Relaxed crystal structures

Gd2ZrO5 (Cmcm), relaxed in r2SCAN+rVV10:
{"group": "Cmcm", "cell": {"a": 4.122, "b": 11.39, "c": 10.941}, "sites": [["Gd", "8f", 0, 0.1395, 0.0676], ["Zr", "4c", 0, 0.825, 0.25], ["O", "4c", 0, 0.2669, 0.25], ["O", "8f", 0, 0.0489, 0.6193], ["O", "8f", 0, 0.2884, 0.5882]]}

Gd2O3 (P-3m1), relaxed in r2SCAN+rVV10:
{"group": "P-3m1", "cell": {"a": 3.718, "c": 5.862}, "sites": [["Gd", "2d", "1/3", "2/3", 0.2473], ["O", "2d", "1/3", "2/3", 0.646], ["O", "1a", 0, 0, 0]]}

Gd2O3 (P63mc), relaxed in r2SCAN+rVV10:
{"group": "P6_3mc", "cell": {"a": 3.681, "c": 24.058}, "sites": [["O", "2a", 0, 0, 0], ["Gd", "2b", "1/3", "2/3", 0.0286], ["O", "2b", "1/3", "2/3", 0.5879], ["Gd", "2a", 0, 0, 0.151], ["O", "2b", "1/3", "2/3", 0.1761], ["O", "2a", 0, 0, 0.2473], ["Gd", "2b", "1/3", "2/3", 0.2758], ["O", "2b", "1/3", "2/3", 0.8342], ["Gd", "2a", 0, 0, 0.3975], ["O", "2b", "1/3", "2/3", 0.4222]]}

Gd8O11(O2) (P2/m), relaxed in r2SCAN+rVV10:
{"group": "P2/m", "cell": {"a": 6.9, "b": 3.567, "c": 24.146, "beta": 94.66}, "sites": [["Gd", "2m", 0.8731, 0, 0.0636], ["Gd", "2n", 0.3427, 0.5, 0.0585], ["Gd", "2m", 0.1723, 0, 0.1805], ["Gd", "2n", 0.6392, 0.5, 0.1774], ["Gd", "2m", 0.8574, 0, 0.2997], ["Gd", "2n", 0.3944, 0.5, 0.3074], ["Gd", "2m", 0.1632, 0, 0.4129], ["Gd", "2n", 0.6858, 0.5, 0.4207], ["O", "2m", 0.1703, 0, 0.0287], ["O", "2n", 0.6683, 0.5, 0.0467], ["O", "2m", 0.4557, 0, 0.1263], ["O", "2n", 0.0584, 0.5, 0.1137], ["O", "2m", 0.8474, 0, 0.1925], ["O", "2n", 0.3375, 0.5, 0.2127], ["O", "2m", 0.1895, 0, 0.2981], ["O", "2n", 0.6865, 0.5, 0.2683], ["O", "2m", 0.5994, 0, 0.3558], ["O", "2n", -0.044, 0.5, 0.3686], ["O", "2m", 0.8756, 0, 0.4557], ["O", "2m", 0.7092, 0, 0.4906], ["O", "2n", 0.3511, 0.5, 0.4069]]}
